Relaxed structures: amorphous Si41Y32Al27 oxynitride with 20% N

A learned potential made each cell by melting and quenching, and DFT then relaxed it at 0 K.

A cell of the glass, with its volume free (Al10N12O47Si16Y12), relaxed in r2SCAN+rVV10:
97
Lattice="10.7536 0 0 0 10.7536 0 0 0 10.7536" pbc="T T T"
O 2.044 1.504 0.425
O 10.674 9.697 0.447
O 9.413 4.764 0.742
O 1.245 4.103 0.768
O 9.537 7.351 0.976
Si 8.233 2.198 1.241
Si 7.074 10.245 1.306
Si 6.368 4.546 1.442
O 8.303 0.54 1.523
Si 10.621 8.454 1.524
Al 5.209 1.946 1.633
O 1.428 7.961 1.618
Si 8.98 6.007 1.709
O 3.15 10.095 1.731
N 6.82 2.935 1.85
Al 6.321 7.461 1.761
Al 10.672 4.04 1.902
N 7.308 5.897 1.896
N 5.691 0.154 1.983
Al 2.497 1.037 2.044
O 9.602 2.555 2.027
O 4.908 4.746 2.067
O 7.475 8.867 2.078
Si 4.541 9.861 2.668
O 3.789 2.053 2.752
N 4.944 8.191 2.843
N 9.973 5.636 3.127
O 0.815 3.28 3.18
N 10.35 8.552 3.245
O 1.413 0.541 3.339
Y 1.945 9.082 3.736
Y 10.311 1.547 3.976
Si 10.695 7.032 4.039
Y 4.76 4.135 4.1
O 3.882 10.27 4.101
Y 8.37 8.974 4.239
O 7.017 7.262 4.375
Si 5.379 7.569 4.399
Al 1.163 3.893 4.699
O 8.963 3.188 4.809
O 2.775 4.415 4.78
N 1.47 7.087 4.78
Al 9.275 5.085 4.891
N 4.684 6.193 5.047
Y 2.932 1.233 5.108
O 9.512 6.956 5.275
O 9.525 10.691 5.334
Al 2.902 6.081 5.436
O 0.998 2.35 5.542
O 4.719 2.413 5.572
O 5.43 8.705 5.577
O 0.1 4.819 5.74
O 1.995 10.111 6.048
O 7.877 4.881 6.103
Si 8.271 3.254 6.301
O 7.978 9.15 6.417
O 7.069 2.205 6.477
Y 7.029 7.005 6.704
Si 5.52 1.894 6.887
Si 9.511 10.114 6.912
O 2.418 5.61 7.143
Al 4.673 9.135 7.081
Y 0.412 6.847 7.162
N 5.31 0.231 7.314
O 3.536 7.848 7.348
Si 1.562 0.064 7.446
O 2.478 1.451 7.447
O 10.336 8.797 7.387
O 9.261 3.055 7.545
O 10.738 0.494 7.558
Y 0.836 3.418 7.584
Al 6.96 10.074 7.594
O 8.483 0.006 8.133
O 5.093 2.731 8.214
N 6.095 8.573 8.222
Si 3.241 6.52 8.287
O 10.546 5.25 8.438
O 7.344 5.983 8.727
N 4.544 5.613 8.905
O 1.965 10.236 8.907
Y 3.815 0.971 9.251
O 2.104 7.075 9.3
O 2.736 3.382 9.406
Y 8.879 4.365 9.356
O 0.31 2.517 9.582
Al 4.538 3.788 9.555
Si 5.989 6.092 9.666
Y 9.891 0.609 9.779
Si 5.781 8.863 9.85
O 4.351 9.649 9.997
O 8.453 2.271 10.386
Si 1.604 2.952 10.511
O 6.19 4.608 10.504
O 6.928 9.932 10.46
Y 2.301 8.818 10.559
N 5.857 7.418 10.729
O 4.707 2.355 10.75

A cell of the glass, with its volume free (Al11N12O50Si16Y13), relaxed in r2SCAN+rVV10:
102
Lattice="10.8596 0 0 0 10.8596 0 0 0 10.8596" pbc="T T T"
O 0.697 4.39 0.082
N 6.957 6.996 0.087
O 8.119 1.097 0.168
Si 6.565 0.661 0.319
O 4.2 3.232 0.278
O 6.325 9.881 0.28
Si 7.44 8.583 0.439
Y 1.903 0.358 0.47
Y 4.793 5.663 0.461
O 10.021 6.745 0.629
Si 10.532 3.26 0.667
N 1.721 7.514 0.691
O 4.247 8.091 0.769
Al 0.737 5.977 0.885
O 9.154 3.933 1.178
O 6.485 4.515 1.473
O 0.491 2.187 1.577
N 6.039 1.22 1.841
Al 4.467 2.3 1.796
Y 8.317 6.016 1.765
O 3.355 5.875 2.101
N 7.654 8.551 2.112
O 3.045 1.28 2.178
O 2.615 9.684 2.248
Al 2.927 7.677 2.29
O 0.679 5.339 2.541
Y 5.644 9.681 2.623
O 9.101 1.619 3.011
Si 5.908 4.26 3.028
Al 7.403 1.643 3.14
N 4.482 3.471 3.13
Al 10.775 1.847 3.247
O 10.317 9.612 3.169
Si 2.722 0.086 3.31
O 4.483 7.934 3.301
Al 8.973 8.536 3.316
O 9.698 6.938 3.412
Y 2.622 4.395 3.704
Si 0.322 6.399 3.724
O 1.653 7.435 3.738
O 7.068 3.315 3.793
N 6.258 5.739 3.862
O 7.01 0.148 4.147
N 1.222 0.558 4.079
O 4.075 10.719 4.175
O 0.435 3.177 4.304
Si 5.053 6.859 4.404
Si 10.845 10.276 4.536
O 9.046 4.703 4.937
O 3.662 6.111 4.947
O 8.297 8.768 4.919
Al 7.334 4.714 5.03
N 0.683 5.642 5.229
Si 8.114 10.336 5.202
N 9.624 0.242 5.429
Si 10.519 4.199 5.405
Al 2.114 6.857 5.444
O 0.563 9.093 5.525
O 5.58 7.82 5.593
O 2.833 3.449 5.829
Y 5.143 0.269 6.097
O 6.405 2.097 6.283
Y 1.42 1.767 6.356
O 6.468 4.706 6.533
O 7.298 10.447 6.629
N 10.382 3.239 6.793
O 3.366 0.956 6.972
Y 8.636 1.738 6.975
N 2.185 7.789 7.054
Si 0.942 9.005 7.102
Si 6.155 3.332 7.355
Si 3.195 3.807 7.383
O 3.186 5.476 7.511
Y 5.027 7.589 7.576
O 1.428 10.455 7.628
O 4.556 9.652 7.853
O 10.535 8.538 8.022
Y 8.458 9.158 7.972
N 4.626 3.247 8.077
O 1.902 3.298 8.236
O 7.449 3.014 8.337
Si 2.287 6.597 8.265
O 7.135 7.329 8.263
Al 3.113 10.635 8.347
O 9.156 0.342 8.505
Y 10.758 4.313 8.732
O 0.921 6.264 8.995
O 8.654 5.277 9.447
O 3.46 7.038 9.407
O 6.083 5.097 9.521
Si 7.3 6.203 9.466
Al 4.324 2.317 9.631
O 3.152 1.003 9.685
O 2.471 9.44 9.852
O 5.863 1.476 9.977
Al 9.57 0.728 10.129
O 10.092 2.495 10.095
O 8.592 9.016 10.202
Y 10.784 8.407 10.315
Y 7.524 3.413 10.439
Si 2.988 8.115 10.628
O 10.821 10.588 10.782

A cell of the glass, with its volume free (Al10N12O47Si16Y12), relaxed in r2SCAN+rVV10:
97
Lattice="10.7378 0 0 0 10.7378 0 0 0 10.7378" pbc="T T T"
O 6.674 1.698 0.348
Al 0.95 5.21 0.305
N 9.876 5.666 0.342
O 4.157 0.563 0.426
O 6.499 9.835 0.538
N 5.553 6.51 0.583
Si 5.702 0.469 0.898
O 1.399 1.858 1.106
Al 7.856 2.847 1.08
O 9.691 2.844 1.05
Y 2.075 10.439 1.061
O 7.359 4.523 1.328
N 10.266 0.008 1.497
Y 3.413 6.464 1.53
Si 10.626 1.654 1.7
Si 6.013 5.334 1.748
O 1.77 4.739 1.799
O 4.631 4.491 1.983
O 8.789 8.34 2.083
Y 3.073 2.881 2.259
Y 8.84 6.176 2.311
Y 6.183 8.561 2.329
Si 9.361 9.79 2.547
N 5.588 0.504 2.637
O 3.999 8.356 2.573
O 7.731 2.296 2.769
O 1.512 9.292 2.851
N 6.536 6.322 3.03
O 2.797 0.679 3.054
O 7.911 10.399 3.195
O 0.079 1.712 3.367
Si 7.024 1.06 3.451
O 10.465 5.58 3.591
O 2.507 6.508 3.566
Al 0.912 0.047 3.71
Al 1.464 5.118 3.701
Si 4.274 0.63 3.776
Al 2.588 8.252 3.77
O 2.122 3.482 4.106
O 10.099 9.83 4.059
O 4.427 2.186 4.22
O 8.547 6.528 4.662
Si 6.904 6.586 4.663
O 6.647 8.276 4.722
O 4.44 10.134 4.8
O 6.944 1.088 5.074
Y 0.105 2.756 5.348
Si 10.003 5.787 5.273
O 1.366 0.55 5.391
O 0.878 4.994 5.489
N 1.997 8.546 5.497
Y 8.471 10.044 5.577
O 9.268 4.333 5.797
Al 5.444 9.068 5.759
N 6.24 5.658 5.897
Y 3.489 3.162 5.954
Si 1.42 9.945 6.296
O 9.555 1.254 6.483
N 10.41 6.87 6.515
N 4.523 7.735 6.59
Al 6.092 1.13 6.784
O 6.434 10.087 6.78
O 4.402 1.512 6.941
Si 2.963 8.235 6.868
O 3.674 5.15 6.953
Si 4.997 6.124 6.955
O 1.512 3.1 7.182
N 10.692 9.774 7.218
Y 7.656 4.476 7.277
O 8.423 8.579 7.313
O 2.74 9.867 7.359
O 7.028 2.446 7.548
Si 9.99 8.141 7.493
Y 1.207 5.474 7.561
Si 10.01 0.55 7.888
O 2.246 7.383 8.061
O 5.805 5.827 8.463
O 0.356 1.384 8.748
O 9.141 5.27 8.692
O 8.665 0.445 8.828
Si 1.407 2.659 8.807
Y 3.826 0.359 8.893
O 6.004 0.582 8.902
Y 7.174 9.431 8.992
N 10.378 7.718 9.139
Al 7.328 1.738 9.207
O 5.403 8.266 9.241
O 2.823 2.166 9.313
N 0.751 4.03 9.582
Al 1.457 7.978 9.562
Si 9.285 6.556 9.739
Si 6.017 6.88 9.76
O 7.727 7.176 9.839
O 8.191 3.128 9.866
O 2.22 9.464 9.96
Al 9.673 4.019 10.076
O 1.897 6.665 10.668

A cell of the glass, with its volume free (Al11N12O50Si16Y13), relaxed in r2SCAN+rVV10:
102
Lattice="10.8012 0 0 0 10.8012 0 0 0 10.8012" pbc="T T T"
O 3.463 6.469 0.124
Si 9.985 1.818 0.313
O 9.945 8.282 0.261
Si 4.372 0.685 0.369
Y 1.124 7.503 0.519
Si 6.289 9.812 0.681
O 5.06 2.119 0.816
N 10.241 0.236 0.947
N 5.414 8.42 0.938
Y 1.209 3.813 1.017
Si 4.327 5.32 0.978
Al 9.151 9.644 1.097
Si 1.006 10.554 1.328
N 9.889 3.027 1.544
O 3.2 4.412 1.705
O 3.953 0.041 1.808
O 6.7 10.791 1.876
N 5.265 5.96 2.236
O 1.313 9.173 2.158
O 1.645 0.922 2.326
N 7.259 3.654 2.267
Si 5.569 7.621 2.347
O 1.422 6.238 2.673
Si 8.768 3.129 2.812
Y 5.888 1.754 2.852
O 8.961 9.738 2.959
O 9.927 7.231 3.123
O 6.965 7.922 3.122
Al 6.252 4.766 3.278
O 8.223 1.591 3.458
O 4.391 8.031 3.459
Y 3.04 9.699 3.465
Al 8.585 8.133 3.718
Si 1.173 1.371 3.821
O 1.24 2.974 3.826
Y 3.393 5.783 3.753
O 4.921 3.766 3.885
Si 0.504 6.896 3.878
Si 9.019 0.267 3.971
O 10.529 0.778 4.128
O 9.394 3.941 4.103
O 6.919 5.707 4.563
O 1.418 7.944 4.749
Al 0.218 3.99 4.828
O 2.119 0.511 4.861
O 4.757 1.464 4.881
O 0.174 5.766 5.106
O 5.93 9.947 5.174
O 2.86 4.485 5.341
Y 5.994 7.762 5.345
Al 4.084 3.133 5.395
O 8.575 10.586 5.43
N 8.541 7.923 5.508
O 4.087 6.754 5.731
Y 8.501 5.632 5.893
Si 5.344 0.379 6.003
O 10.717 3.221 6.383
Si 8.769 9.288 6.458
Al 2.636 0.719 6.598
O 2.983 2.399 6.71
O 5.028 4.019 6.686
Al 3.727 5.372 6.739
O 8.033 3.424 6.825
O 4.051 10.543 6.817
O 6.284 1.312 6.971
Y 1.023 7.443 7.047
O 6.825 6.652 7.092
N 10.357 9.36 7.199
Si 9.442 2.844 7.381
Si 10.628 0.136 7.636
Al 6.337 3.204 7.556
O 2.097 5.448 7.611
N 9.406 1.229 7.809
O 7.775 9.421 7.783
N 1.398 0.608 7.94
O 10.032 6.484 8.098
Y 1.536 3.272 8.162
O 4.434 6.142 8.342
Si 6.087 6.092 8.41
O 9.95 3.877 8.613
O 6.792 4.68 8.65
Y 7.246 0.566 8.93
O 2.197 7.665 9.097
O 5.974 2.472 9.173
Si 10.164 5.364 9.349
Al 2.616 5.807 9.34
Y 8.494 7.837 9.363
O 6.378 7.243 9.525
O 3.104 4.003 9.564
Al 1.747 0.82 9.733
Y 4.388 8.28 9.758
O 3.375 1.442 10.059
Al 4.522 3.034 10.088
N 0.826 5.445 10.201
O 8.828 5.657 10.229
N 5.361 10.491 10.197
N 0.673 2.183 10.296
O 8.497 1.863 10.362
Y 7.504 3.87 10.737
O 7.789 9.583 10.734
O 1.821 10.193 10.745
O 5.316 4.521 10.795

A cell of the glass, with its volume free (Al10N12O47Si16Y12), relaxed in r2SCAN+rVV10:
97
Lattice="10.7192 0 0 0 10.7192 0 0 0 10.7192" pbc="T T T"
Y 3.83 2.954 0.212
Y 0.507 7.959 0.189
O 3.584 5.36 0.285
O 2.911 7.992 0.258
Si 8.27 9.658 0.26
O 8.825 0.368 0.769
Al 10.55 0.949 0.782
O 10.079 2.642 0.863
Y 0.615 4.606 0.92
N 7.353 2.966 1.099
O 5.071 10.096 1.145
O 6.085 5.383 1.234
Si 3.17 6.629 1.234
O 7.661 8.979 1.588
O 2.058 3.105 1.717
Si 8.843 3.081 1.812
N 1.661 6.44 1.906
O 0.651 0.136 2.046
Si 6.294 3.92 2.017
O 4.526 7.31 2.063
O 4.938 3.003 2.197
O 10.109 8.155 2.227
O 9.344 4.576 2.268
Al 4.364 9.121 2.414
Al 6.116 6.449 2.748
Y 7.154 0.337 2.838
O 2.666 9.267 2.791
Si 8.614 8.387 2.885
O 8.768 2.073 3.154
Si 1.857 2.698 3.281
N 7.792 6.997 3.273
Si 1.694 10.545 3.271
N 2.592 1.213 3.638
N 6.762 4.553 3.554
O 5.486 9.688 3.615
O 0.316 2.88 3.728
Al 8.639 5.388 3.721
Y 0.989 7.608 3.696
N 8.493 9.683 4
O 2.658 3.765 4.215
Y 4.444 2.25 4.335
O 10.16 6.123 4.437
Si 9.659 2.539 4.492
O 5.455 6.591 4.473
N 0.868 9.802 4.563
O 6.474 1.399 4.664
Si 5.936 5.094 4.961
Al 9.886 10.278 5.026
O 8.982 3.893 5.081
O 4.729 4.157 5.415
Y 6.285 8.713 5.359
N 9.677 1.338 5.628
Al 2.864 4.575 5.765
Si 10.605 6.045 6.028
O 3.269 6.234 6.135
O 7.015 5.171 6.206
O 0.718 7.465 6.162
Si 6.462 1.347 6.304
O 1.052 4.917 6.278
O 3.838 8.747 6.408
O 8.06 8.139 6.504
O 4.881 1.691 6.661
Y 1.68 9.296 6.682
Al 8.344 4.047 6.825
O 6.799 10.552 6.785
O 7.322 2.535 6.99
Si 4.142 7.255 7.016
O 10.222 10.077 6.951
N 9.337 5.758 7.084
O 5.771 7.16 7.126
Al 7.564 6.614 7.177
Si 10.053 1.025 7.255
O 2.999 3.75 7.319
O 0.754 1.708 7.686
Al 4.244 2.728 7.975
Y 8.324 9.516 8.062
O 8.946 0.98 8.44
Y 1.85 5.321 8.408
N 3.644 6.949 8.637
O 8.64 3.947 8.683
Al 9.264 5.615 8.948
O 1.752 8.911 8.924
O 3.131 1.697 9.008
O 7.642 6.487 8.986
Si 1.522 1.943 9.13
N 5.274 3.705 9.19
Si 3.208 8.385 9.408
O 4.402 9.503 9.371
Y 7.302 2.431 9.482
O 1.519 3.486 9.733
Y 5.538 5.772 9.686
N 0.079 6.022 9.889
O 6.954 9.833 9.971
O 0.863 0.88 10.132
O 5.473 1.225 10.117
O 9.351 8.915 10.067
Si 5.38 10.374 10.318

A cell of the glass, with its volume free (Al11N12O48Si15Y13), relaxed in r2SCAN+rVV10:
99
Lattice="10.7277 0 0 0 10.7277 0 0 0 10.7277" pbc="T T T"
O 7.868 3.884 0.092
Y 5.341 4.834 0.105
O 7.087 6.234 0.374
Al 9.579 9.639 0.408
O 10.034 0.595 0.534
O 2.858 3.68 0.456
N 9.862 5.509 0.572
N 4.208 6.734 0.688
Al 0.375 6.781 0.777
O 5.047 2.501 0.926
Y 6.03 8.18 0.959
O 2.585 9.416 1.178
O 10.56 8.446 1.393
O 8.073 9.579 1.387
Y 6.634 0.72 1.524
O 0.037 2.884 1.682
Si 3.713 3.136 1.77
Si 9.932 1.46 1.87
O 5.172 9.992 1.855
O 8.397 2.075 2.116
Al 1.505 8.536 2.192
Al 3.403 6.3 2.28
N 1.5 6.651 2.289
N 4.23 4.611 2.54
Y 9.194 4.526 2.552
O 2.976 2.052 2.725
O 6.872 7.692 2.914
N 10.389 0.686 3.267
O 7.045 4.077 3.253
Y 8.826 8.539 3.315
O 9.764 6.578 3.419
O 3.605 7.621 3.495
O 1.587 9.563 3.558
Y 3.835 10.024 3.566
Al 7.59 2.455 3.7
O 0.48 4.562 3.704
Si 0.627 6.179 3.748
O 6.688 1.008 3.878
Y 1.161 2.517 3.908
Al 5.506 4.686 3.883
Si 0.444 10.444 4.343
Si 6.309 7.696 4.45
O 9.072 2.991 4.49
O 5.616 6.264 4.63
O 5.54 9.129 4.732
O 10.227 9.263 5.004
O 5.203 3.457 5.145
N 1.252 6.844 5.149
Al 3.005 7.404 5.185
O 4.051 0.987 5.331
O 7.684 7.929 5.304
O 1.267 0.652 5.372
O 2.506 3.269 5.516
Si 3.964 2.57 5.772
O 3.075 9.038 5.79
Y 6.183 0.167 5.908
Si 8.894 3.205 6.084
Al 0.233 8.009 6.083
O 3.576 6.182 6.377
O 7.409 2.621 6.475
O 9.07 4.737 6.486
O 10.176 2.41 6.681
O 9.744 7.123 6.941
Y 2.562 10.599 7.015
Al 5.995 3.588 7.147
O 6.048 5.319 7.143
N 4.28 2.786 7.432
Y 2.329 4.513 7.371
O 0.773 9.011 7.438
O 7.498 10.077 7.367
Si 4.778 6.228 7.501
O 5.424 7.736 7.537
Y 7.729 7.815 7.562
Si 9.686 5.665 7.702
O 4.778 10.612 7.803
O 0.134 0.511 8.231
Si 10.574 2.084 8.215
O 0.401 5.142 8.188
Al 4.915 9.047 8.596
O 1.223 2.781 8.692
Si 10.682 9.678 8.687
N 8.489 5.936 8.831
O 6.433 3.352 8.909
N 3.949 5.698 8.916
O 9.3 2.642 9.106
Al 7.607 10.301 9.116
Y 4.717 1.622 9.334
N 9.173 9.305 9.341
N 3.381 8.503 9.417
O 6.346 9.11 9.64
Si 7.729 2.663 9.69
O 2.974 0.404 9.754
N 7.117 1.116 9.98
Si 3.251 6.866 10.004
O 0.924 9.47 9.982
O 1.654 6.457 10.308
Si 2.525 9.689 10.308
Si 8.4 5.503 10.421
Y 0.838 3.994 10.521
